Relaxed structures: amorphous B46H29C15N10 at 1.851 g/cm³

A learned potential made each cell by melting and quenching, and DFT then relaxed it at 0 K.

A cell of the glass, at a fixed density (B58C19H37N13), relaxed in r2SCAN+rVV10:
127
Lattice="9.8786 0 0 0 9.8786 0 0 0 9.8786" pbc="T T T"
B 6.811 3.543 0.125
H 9.308 0.663 0.225
B 7.704 7.871 0.202
N 5.393 4 0.302
B 4.414 2.863 0.466
B 3.44 8.567 0.474
H 1.716 0.636 0.571
H 2.411 2.614 0.634
N 3.115 3.343 0.636
C 8.343 0.92 0.669
C 4.971 1.421 0.729
N 0.149 2.861 0.726
C 0.705 7.304 0.816
B 8.688 2.386 1.043
B 2.764 4.719 1.031
B 9.184 7.939 1.032
B 5.143 5.228 1.076
B 6.46 8.334 1.073
N 7.74 3.498 1.242
N 3.819 5.718 1.152
B 2.409 9.79 1.224
B 4.159 0.155 1.31
B 8.006 9.391 1.258
B 2.016 8.052 1.369
H 5.711 1.652 1.512
N 1.431 4.889 1.512
B 4.832 8.396 1.473
B 3.575 7.149 1.563
N 6.41 5.649 1.746
B 7.222 6.92 1.692
B 0.898 3.554 1.782
B 0.735 6.112 1.866
B 7.479 4.545 2.111
C 8.89 8.716 2.449
B 8.536 7.198 2.629
B 7.248 8.534 2.643
B 3.136 0.5 2.744
B 1.845 9.163 2.773
H 6.924 1.82 2.914
B 4.732 9.361 2.94
B 2.592 7.558 2.986
B 2.726 2.126 3.087
C 1.234 2.745 3.096
B 4.335 7.624 3.108
H 0.484 1.955 3.243
H 5.381 4.238 3.182
H 3.568 2.949 3.32
B 6.051 5.404 3.281
B 9.685 6.258 3.367
B 0.262 9.152 3.364
C 7.526 4.698 3.621
C 6.155 9.121 3.625
C 6.441 2.155 3.831
B 1.337 6.676 3.802
B 3.293 8.951 3.815
H 5.448 1.704 3.899
H 1.183 3.465 3.928
C 5.032 6.415 4.004
B 6.391 3.717 4.076
H 9.554 0.229 4.268
B 8.66 5.361 4.325
B 2.629 6.064 4.467
C 3.932 5.546 4.62
B 0.166 7.561 4.633
H 7.032 1.752 4.661
H 5.569 6.879 4.85
H 2.406 1.367 4.99
N 6.293 9.1 4.95
B 0.183 9.268 5.087
N 5.742 4.038 5.38
B 4.279 4.258 5.361
B 3.084 9.279 5.407
H 5.48 9.514 5.417
B 1.497 6.805 5.498
H 0.145 2.254 5.77
C 2.719 0.874 5.927
H 2.426 3.527 5.853
C 8.774 5.559 5.854
B 8.927 8.209 5.911
B 7.35 8.736 5.934
N 3.406 3.357 6.06
B 9.783 6.655 6.207
B 1.583 9.65 6.174
B 2.348 8.08 6.36
H 3.625 8.329 6.351
B 3.637 1.98 6.544
B 6.427 4.533 6.465
H 0.591 3.735 6.645
C 9.827 2.848 6.674
B 8.337 3.263 6.825
C 7.943 4.83 6.767
B 0.008 9.451 6.824
N 7.306 2.31 7.145
B 1.376 6.952 7.24
C 6.922 9.489 7.2
B 7.743 0.955 7.274
N 4.843 1.708 7.332
B 5.912 2.652 7.36
H 4.614 4.241 7.496
B 9.74 7.809 7.471
H 5.79 6.556 7.573
B 1.369 8.686 7.637
C 9.215 0.713 7.694
N 5.622 4.136 7.685
H 8.121 5.147 7.804
H 1.253 1.643 7.877
C 0.192 1.976 7.929
H 1.808 6.094 7.949
B 4.914 0.38 7.966
H 3.84 9.763 8.073
C 6.053 9.271 8.26
H 9.123 7.577 8.423
H 9.125 0.12 8.6
C 5.559 6.493 8.658
H 4.462 6.574 8.673
H 1.669 9.136 8.682
H 1.181 3.815 8.869
B 5.922 4.909 8.945
H 7.594 7.55 8.902
B 6.177 7.916 9.128
H 6.91 2.675 9.233
B 0.448 2.922 9.201
H 7.171 4.722 9.227
H 3.506 8.347 9.201
H 7.64 1.031 9.714
H 0.886 6.91 9.697
H 5.631 1.103 9.796

A cell of the glass, at a fixed density (B58C19H36N12), relaxed in r2SCAN+rVV10:
125
Lattice="9.8323 0 0 0 9.8323 0 0 0 9.8323" pbc="T T T"
N 1.238 7.698 0.046
B 0.677 9.044 0.089
H 5.221 8.748 0.167
B 5.954 7.678 0.308
B 9.244 4.842 0.392
H 1.824 1.213 0.533
C 5.132 6.3 0.579
B 7.854 1.652 0.734
B 6.574 2.849 0.746
B 8.423 9.014 0.756
H 4.126 6.612 0.928
C 1.047 5.163 1.002
B 8.196 3.621 1.135
B 1.051 6.737 1.136
B 6.115 1.277 1.368
B 5.574 9.265 1.41
C 9.811 9.469 1.388
B 7.074 8.227 1.541
H 1.347 2.44 1.646
H 3.668 3.596 1.74
B 7.254 0.163 1.829
B 5.612 5.41 1.841
H 3.607 8.334 1.922
B 8.933 0.814 1.968
B 6.658 4.061 1.976
H 3.486 1.936 2.32
B 9.166 2.584 2.253
B 5.617 2.657 2.314
N 0.87 2.929 2.412
B 1.126 4.407 2.358
N 0.672 7.229 2.444
C 4.332 9.024 2.373
C 4.041 2.861 2.467
B 9.725 8.417 2.507
H 3.771 0.101 2.589
H 7.902 6.512 2.731
C 8.073 3.721 2.801
H 4.194 6.473 2.945
C 7.483 7.511 2.911
N 4.853 5.704 3.014
H 8.61 4.566 3.228
H 4.637 8.605 3.335
B 8.003 0.159 3.36
B 6.311 1.378 3.397
H 3.773 3.239 3.46
C 8.529 8.494 3.527
H 1.774 1.107 3.58
B 9.13 1.422 3.563
N 1.252 5.094 3.623
B 0.746 6.446 3.628
H 6.624 7.393 3.574
B 6.806 3.181 3.686
B 1.066 2.066 3.785
H 5.381 0.885 3.941
B 5.248 5.34 4.322
H 3.122 7.257 4.411
B 7.66 1.463 4.456
C 6.187 4.189 4.813
H 6.098 8.822 4.774
B 1.522 4.481 4.908
N 0.253 6.995 4.879
B 8.978 7.905 4.868
B 9.063 1.941 5.108
C 1.354 2.958 5.116
H 7.996 5.427 5.238
B 3.839 7.11 5.349
N 4.976 6.322 5.424
H 5.565 3.581 5.493
H 9.284 3.954 5.669
H 2.105 2.482 5.76
C 7.084 5.098 5.757
B 6.533 9.032 5.848
H 0.535 0.027 5.895
H 2.82 0.216 5.896
C 9.808 3.015 5.915
B 7.772 0.643 6.07
N 1.723 5.399 6.058
B 6.249 6.403 6.143
B 0.969 6.654 6.067
B 8.192 8.494 6.234
H 5.268 1.376 6.255
H 3.419 7.766 6.282
H 7.444 4.572 6.648
B 9.386 0.025 6.675
B 6.099 0.649 6.7
C 6.694 7.762 6.875
C 2.669 9.721 6.937
B 1.227 9.075 7.041
C 0.907 7.587 7.287
B 3.813 8.658 7.331
B 5.522 8.942 7.285
B 1.859 4.83 7.357
H 2.817 0.798 7.53
C 9.826 2.822 7.466
B 9.375 8.36 7.54
B 7.257 1.51 7.634
H 6.843 2.615 7.607
B 9.052 1.451 7.719
B 1.364 3.347 7.984
B 8.911 3.954 8.291
H 0.018 6.04 8.34
B 6.318 0.261 8.445
H 5.807 5.613 8.416
N 3.335 7.684 8.448
B 9.687 0.005 8.477
B 6.694 8.214 8.458
H 7.856 3.547 8.611
C 9.047 5.398 8.628
N 2.276 5.652 8.569
B 3.646 6.221 8.596
B 1.779 7.222 8.569
B 8.268 8.885 8.878
B 8.096 0.845 9.062
C 4.922 5.526 9.051
N 2.133 3.219 9.236
H 4.736 4.459 9.202
H 3.592 8.166 9.315
B 5.088 0.897 9.549
N 3.865 1.386 9.484
H 6.05 3.148 9.563
C 8.156 6.008 9.647
B 2.607 1.902 9.75
B 1.867 4.583 9.655
H 7.235 5.433 9.706
B 7.702 7.534 9.792

A cell of the glass, at a fixed density (B58C19H37N13), relaxed in r2SCAN+rVV10:
127
Lattice="9.8786 0 0 0 9.8786 0 0 0 9.8786" pbc="T T T"
B 2.204 2.449 0.014
B 5.146 3.343 0.005
H 7.26 3.354 0.017
B 3.225 5.416 0.037
B 6.845 1.268 0.117
B 1.884 4.108 0.086
B 4.929 5.052 0.106
B 1.628 0.856 0.626
H 8.186 1.094 0.649
C 9.393 7.467 0.595
B 4.493 0.524 0.746
B 0.399 6.135 0.68
B 1.901 8.998 0.921
H 0.558 1.218 0.977
H 7.848 5.042 0.959
H 8.386 7.335 1.003
H 9.442 3.042 1.065
B 3.675 8.817 1.066
B 3.112 1.833 1.193
B 0.27 8.603 1.344
C 5.946 0.847 1.35
C 5.089 4.096 1.508
B 2.464 4.902 1.555
B 4.071 5.543 1.59
H 6.878 6.264 1.728
B 2.19 3.185 1.779
H 4.407 8.065 1.767
B 2.919 0.301 1.86
B 8.15 0.619 1.943
C 7.409 5.323 1.924
H 5.802 1.712 2.021
C 1.258 5.968 1.975
N 6.873 9.751 2.017
B 9.175 2.977 2.223
B 3.726 3.915 2.33
N 9.416 9.532 2.34
B 6.335 4.309 2.442
B 1.938 7.203 2.482
H 0.296 0.29 2.616
H 8.24 5.526 2.6
B 4.135 6.947 2.647
N 8.256 1.981 2.685
C 1.304 2.839 3.119
C 0.084 3.785 3.295
B 0.732 5.221 3.275
H 5.16 7.1 3.26
B 6.633 9.088 3.254
C 2.701 0.504 3.444
C 2.827 7.596 3.574
B 9.157 8.665 3.584
B 7.433 2.364 3.809
H 7.665 7.19 3.813
B 1.445 1.448 3.869
C 6.527 3.713 3.886
B 3.538 3.777 3.964
C 7.746 8.276 4.021
N 5.454 9.495 3.984
H 0.275 8.283 4.106
B 3.392 1.713 4.176
B 3.13 9.061 4.161
H 9.57 3.548 4.292
H 7.076 4.494 4.415
B 5.753 0.94 4.471
H 9.382 1.196 4.537
C 2.347 2.967 4.488
N 1.088 5.799 4.547
N 4.745 1.936 4.558
B 5.249 3.342 4.764
B 2.15 6.789 4.795
N 0.448 1.117 4.905
N 7.128 1.379 4.854
H 8.473 4.885 4.955
B 5.068 8.861 5.257
N 3.706 9.083 5.532
B 7.449 8.272 5.607
B 3.973 3.952 5.659
B 0.364 5.534 5.804
N 8.857 5.126 5.858
N 6.086 8.232 6.026
B 7.598 1.255 6.208
B 2.232 3.206 6.216
H 2.592 1.111 6.31
B 0.491 1.47 6.289
C 2.301 7.2 6.303
B 5.301 4.391 6.377
H 9.143 9.294 6.518
H 9.335 7.615 6.614
C 8.563 8.384 6.685
B 3.003 8.538 6.662
H 8.938 2.903 6.773
H 6.851 0.675 6.933
C 1.939 1.749 6.935
C 8.926 1.805 6.882
B 1.821 4.793 6.861
C 6.391 5.134 6.898
B 7.877 5.258 6.876
B 1.1 6.41 7.045
H 5.895 8.071 7.009
B 3.528 4.43 7.177
B 2.764 6.177 7.476
H 5.982 5.807 7.662
H 8.17 8.443 7.707
H 5.153 0.981 7.854
H 8.881 1.61 7.96
H 9.086 6.459 8.144
N 8.419 5.676 8.249
B 3.108 9.328 8.182
B 2.487 1.227 8.372
H 6.675 2.817 8.484
B 4.282 0.757 8.638
B 1.294 6.166 8.645
H 0.588 9.371 8.599
H 7.62 5.962 8.82
H 8.748 3.479 8.884
B 3.87 4.077 8.895
B 9.219 4.557 8.904
H 7.021 0.482 9.115
C 2.719 6.642 9.068
H 5.402 8.435 9.127
B 1.656 9.51 9.112
B 4.398 9.046 9.357
B 3.829 2.167 9.494
N 6.545 2.743 9.499
C 0.634 4.957 9.488
H 9.247 7.852 9.456
B 2.867 8.176 9.476
H 5.77 5.812 9.613

A cell of the glass, at a fixed density (B58C19H36N12), relaxed in r2SCAN+rVV10:
125
Lattice="9.8323 0 0 0 9.8323 0 0 0 9.8323" pbc="T T T"
H 1.524 1.138 0.109
B 7.921 1.163 0.137
H 3.497 7.994 0.062
H 2.806 4.829 0.255
H 0.018 7.624 0.421
B 6.991 4.769 0.607
C 0.396 8.638 0.643
H 6.408 8.936 0.614
H 5.199 1.471 0.667
B 7.212 2.987 0.705
H 4.25 4.062 0.895
H 6.025 5.372 0.932
B 8.551 5.484 0.893
B 8.937 9.719 0.912
B 8.936 2.656 1.07
B 7.076 9.825 1.057
B 6.272 1.598 1.208
B 9.783 4.234 1.175
H 8.602 6.55 1.403
B 8.108 3.993 1.827
H 1.747 5.377 1.885
B 9.355 1.154 2.126
H 1.902 3.642 2.136
C 1.188 4.469 2.125
H 0.707 1.017 2.226
B 0.958 8.195 2.208
B 8.149 9.534 2.358
N 4.066 6.318 2.457
B 4.839 5.293 2.605
N 2.351 8.281 2.634
B 6.657 0.669 2.814
B 6.109 2.404 2.891
H 3.568 2.952 2.922
H 6.26 7.065 2.945
B 3.39 7.342 3.028
B 8.296 7.982 3.003
H 2.473 1.257 3.244
H 0.84 4.591 3.155
C 9.789 7.612 3.244
H 5.807 9.775 3.236
B 5.655 4.086 3.334
B 8.832 2.493 3.373
B 7.389 3.544 3.424
B 4.513 2.788 3.637
C 7.099 7.223 3.621
B 8.466 0.77 3.65
B 2.708 9.057 3.792
H 9.807 2.91 3.925
C 2.331 0.67 4.162
B 7.31 1.903 4.171
H 1.248 0.638 4.31
B 0.279 6.595 4.428
C 6.844 4.571 4.474
N 3.544 7.964 4.495
B 7.414 6.03 4.612
B 9.614 8.418 4.61
C 9.165 0.007 4.837
N 4.283 2.115 4.914
B 5.45 4.62 4.943
H 2.812 7.436 4.988
B 1.461 5.502 5.097
B 6.678 7.719 5.092
N 2.663 4.656 5.242
N 8.824 6.004 5.24
B 3.139 1.343 5.3
H 5.096 9.35 5.275
B 4.68 8.25 5.513
B 8.016 8.689 5.6
C 6.813 1.756 5.749
B 5.271 1.787 5.871
N 4.895 5.555 5.885
B 9.214 7.353 5.911
B 1.83 3.821 6.133
B 9.182 4.882 6.098
B 3.518 5.482 6.14
B 5.827 6.772 6.184
B 9.433 0.402 6.283
H 9.206 2.896 6.406
N 0.796 4.93 6.387
B 7.078 3.125 6.533
B 1.859 2.186 6.625
C 8.513 3.692 6.705
B 7.045 0.522 6.831
C 3.15 1.154 6.939
N 3.958 8.4 7.016
H 1.234 8.487 7.027
H 3.46 9.316 6.979
N 8.277 9.497 7.002
C 0.664 1.215 7.052
B 1.301 6.112 7.206
N 2.759 6.209 7.185
B 0.465 7.571 7.238
C 4.666 1.395 7.278
B 8.578 8.018 7.465
H 5.781 4.483 7.552
B 5.322 8.594 7.626
C 5.731 0.27 7.714
B 1.958 0.729 7.787
N 6.136 3.538 7.766
C 5.982 7.199 7.837
B 3.08 7.476 7.79
H 0.036 1.656 7.85
B 4.878 2.729 8.046
H 3.035 3.716 7.976
B 7.455 6.871 8.154
B 8.726 3.927 8.297
H 9.661 7.891 8.303
H 5.255 6.549 8.357
H 6.018 0.371 8.771
C 3.69 3.37 8.8
B 7.122 3.803 8.976
B 7.928 5.402 9.031
H 0.733 5.653 9.024
B 8.322 2.526 9.223
H 3.096 2.561 9.227
H 1.102 2.837 9.184
C 2.569 7.775 9.33
C 2.084 0.381 9.392
B 9.639 4.981 9.407
B 0.056 3.274 9.509
H 4.399 5.316 9.499
H 3.161 0.45 9.606
H 2.206 6.821 9.72
C 1.615 8.88 9.706
C 3.796 4.467 9.818

A cell of the glass, at a fixed density (B57C18H36N13), relaxed in r2SCAN+rVV10:
124
Lattice="9.805 0 0 0 9.805 0 0 0 9.805" pbc="T T T"
C 3.105 5.337 0.069
N 6.499 7.931 0.249
B 4.168 1.194 0.329
B 5.052 7.914 0.286
B 2.571 0.471 0.404
H 5.203 0.605 0.398
B 7.262 4.857 0.405
H 7.489 3.496 0.49
B 1.765 8.814 0.465
N 8.276 0.632 0.641
B 4.573 5.809 0.592
N 0.332 8.688 0.8
B 1.409 1.655 0.893
B 4.012 2.806 0.973
H 7.799 1.391 1.108
B 2.309 3.165 1.329
B 9.16 9.611 1.42
H 7.434 5.148 1.53
H 0.497 1.385 1.603
H 4.876 3.325 1.597
C 4.889 7.004 1.578
B 2.987 1.557 1.674
H 9.154 5.17 1.658
B 6.426 7.425 1.652
H 1.83 6.935 2.171
H 4.113 7.214 2.314
H 5.542 0.632 2.387
H 5.61 4.753 2.365
B 1.755 4.165 2.529
B 0.19 5.005 2.481
B 1.501 5.924 2.689
N 7.338 7.316 2.844
N 8.815 9.467 2.822
H 7.746 3.173 2.984
C 2.853 1.111 3.197
C 5.271 0.116 3.308
B 8.737 2.565 3.291
H 1.796 0.851 3.366
C 5.758 5.105 3.375
B 8.633 0.899 3.513
B 0.275 3.688 3.474
B 8.394 8.201 3.456
H 5.904 9.058 3.478
B 6.914 6.135 3.591
B 3.772 9.735 3.599
H 4.808 5.541 3.683
H 4.167 2.732 3.804
H 5.908 4.222 4.008
B 2.306 5.231 3.962
H 5.488 0.827 4.121
H 7.178 0.786 4.083
C 3.215 2.3 4.134
B 2.108 3.423 4.074
B 0.467 5.539 4.118
H 0.373 7.896 4.241
H 2.274 8.243 4.346
H 3.277 5.771 4.37
C 3.274 8.623 4.573
H 7.831 4.721 4.682
H 3.954 7.776 4.705
N 7.644 5.728 4.826
C 9.205 7.841 4.794
B 7.86 1.253 4.96
B 0.555 3.079 4.994
H 7.678 2.458 5.055
H 3.398 1.976 5.176
B 1.463 4.477 5.209
B 9.125 6.286 5.194
B 9.363 0.572 5.275
H 6.341 8.295 5.299
H 1.687 1.4 5.622
C 0.618 1.676 5.625
H 3.2 9.123 5.555
C 9.593 8.943 5.781
B 6.873 5.671 6.134
H 4.659 3.901 6.184
B 6.835 8.709 6.309
B 7.838 0.234 6.393
N 5.471 6.026 6.379
B 4.442 5.029 6.509
B 9.689 2.852 6.635
B 0.507 4.477 6.599
C 9.259 5.681 6.724
B 0.937 8.743 6.886
N 3.121 5.368 7.026
B 2.17 4.264 7.096
N 1.462 7.355 7.076
B 0.65 1.53 7.192
C 7.865 5.239 7.241
B 2.783 6.811 7.164
B 5.258 7.221 7.18
B 8.229 2.481 7.352
N 6.424 8.046 7.506
B 0.398 6.474 7.637
N 3.942 7.571 7.63
H 3.628 0.453 7.703
B 9.101 9.564 7.69
C 7.93 1.013 7.776
C 7.539 3.791 7.78
C 0.825 0.219 7.859
H 6.465 3.674 7.863
B 0.809 3.457 7.953
H 7.627 5.887 8.088
B 2.495 2.797 8.264
H 5.058 2.787 8.336
B 3.262 1.126 8.617
H 5.936 5.813 8.729
N 8.514 8.611 8.744
B 7.105 8.185 8.773
B 1.58 1.145 8.987
B 4.116 2.591 9.02
B 3.786 7.991 8.998
B 8.064 0.338 9.106
H 5.431 4.266 9.148
B 8.238 3.81 9.24
C 9.795 3.747 9.296
C 0.347 6.432 9.269
C 5.795 5.175 9.604
N 2.454 7.769 9.599
B 9.568 7.876 9.591
B 1.299 3.005 9.689
B 2.996 3.808 9.695
B 9.337 5.151 9.662
B 1.938 6.426 9.673

A cell of the glass, at a fixed density (B58C19H37N13), relaxed in r2SCAN+rVV10:
127
Lattice="9.8786 0 0 0 9.8786 0 0 0 9.8786" pbc="T T T"
C 6.171 8.656 0.127
C 3.028 6.391 0.189
H 9.505 4.848 0.314
H 7.234 8.927 0.295
H 0.336 6.504 0.439
C 3.741 0.992 0.537
B 2.825 2.247 0.521
H 5.129 3.754 0.544
B 2.717 4.956 0.495
N 5.914 6.15 0.892
B 4.933 1.652 1.316
B 5.336 9.147 1.307
C 5.418 3.129 1.387
H 5.205 6.659 1.42
B 3.216 9.606 1.38
B 3.15 7.187 1.458
N 1.84 2.173 1.556
B 6.94 3.334 1.748
N 7.657 4.591 1.845
B 7.006 5.893 1.8
C 4.141 8.404 1.886
B 1.235 0.927 1.967
B 1.228 3.364 1.983
N 2.018 4.626 1.978
N 1.924 9.56 1.953
N 5.617 0.609 2.127
N 7.649 2.126 2.119
H 4.827 3.559 2.221
B 7.069 0.859 2.316
B 9.06 2.134 2.32
N 9.751 3.375 2.35
B 9.022 4.601 2.297
N 9.781 0.917 2.419
B 1.281 5.825 2.509
B 1.332 8.331 2.479
H 2.857 4.485 2.558
N 9.753 5.797 2.601
B 9.134 9.538 2.617
C 2.178 7.033 2.732
N 9.798 8.279 2.667
N 7.729 9.572 2.742
B 9.043 7.044 2.766
C 7.478 6.979 2.857
B 6.984 8.416 3.205
B 4.529 8.239 3.339
H 5.952 4.245 3.487
B 5.346 0.407 3.689
H 4.144 7.212 4.016
H 2.189 1.185 4.053
C 5.725 8.846 4.09
B 6.958 6.237 4.159
B 2.811 7.098 4.151
C 6.263 4.831 4.338
H 5.954 2.211 4.484
H 1.635 2.821 4.504
H 2.312 9.131 4.554
C 5.101 1.544 4.697
C 2.347 2.017 4.736
H 7.8 1.968 4.818
B 3.835 2.522 4.799
H 0.044 5.986 4.8
H 9.737 0.214 4.982
N 3.989 3.901 5.136
B 7.425 4.219 5.212
B 5.111 4.774 5.428
C 7.971 2.816 5.481
H 3.131 4.28 5.54
B 7.548 6.82 5.583
H 2.027 1.621 5.704
H 9.053 2.876 5.668
B 9.246 6.303 5.702
B 2.444 8.654 5.66
B 5.59 8.752 5.685
B 2.848 6.966 5.811
B 9.48 9.503 5.995
C 7.961 5.306 6.183
B 8.804 7.924 6.212
B 5.342 0.971 6.261
B 4.109 8.213 6.27
H 6.155 1.946 6.813
C 5.216 5.542 6.778
B 7.18 7.774 6.934
B 1.378 9.088 6.945
B 7.387 2.533 6.96
H 0.159 4.273 7.027
B 6.655 6.096 6.955
B 4.108 6.639 7.021
B 6.545 9.486 7.005
C 4.031 0.918 7.105
B 9.339 5.227 7.067
B 3.184 9.521 7.057
B 8.211 0.313 7.232
H 2.228 4.864 7.187
B 2.52 6.015 7.186
B 9.855 6.911 7.184
H 1.089 2.323 7.259
B 1.57 7.38 7.266
H 8.155 1.606 7.434
H 5.02 4.78 7.549
B 0.038 0.292 7.564
H 3.709 1.79 7.681
B 7.781 5.048 7.838
C 0.693 1.669 8.043
B 8.612 7.827 8.035
B 4.092 8.333 8.003
C 7.301 3.567 8.199
B 7.312 6.689 8.436
B 2.329 8.625 8.354
B 8.997 6.152 8.505
B 5.615 8.89 8.527
B 7.1 0.053 8.643
H 6.28 3.587 8.601
B 3.063 6.932 8.58
H 1.536 1.4 8.687
H 0.011 2.272 8.655
B 8.809 9.396 8.719
H 2.019 3.553 8.93
H 3.745 3.675 8.88
H 7.909 3.159 9.02
H 6.7 1.081 9.131
H 0.95 5.345 9.165
H 4.165 0.73 9.434
H 1.877 8.987 9.389
C 2.909 3.595 9.582
C 0.047 5.694 9.658
B 6.371 7.058 9.751
H 9.2 9.802 9.784
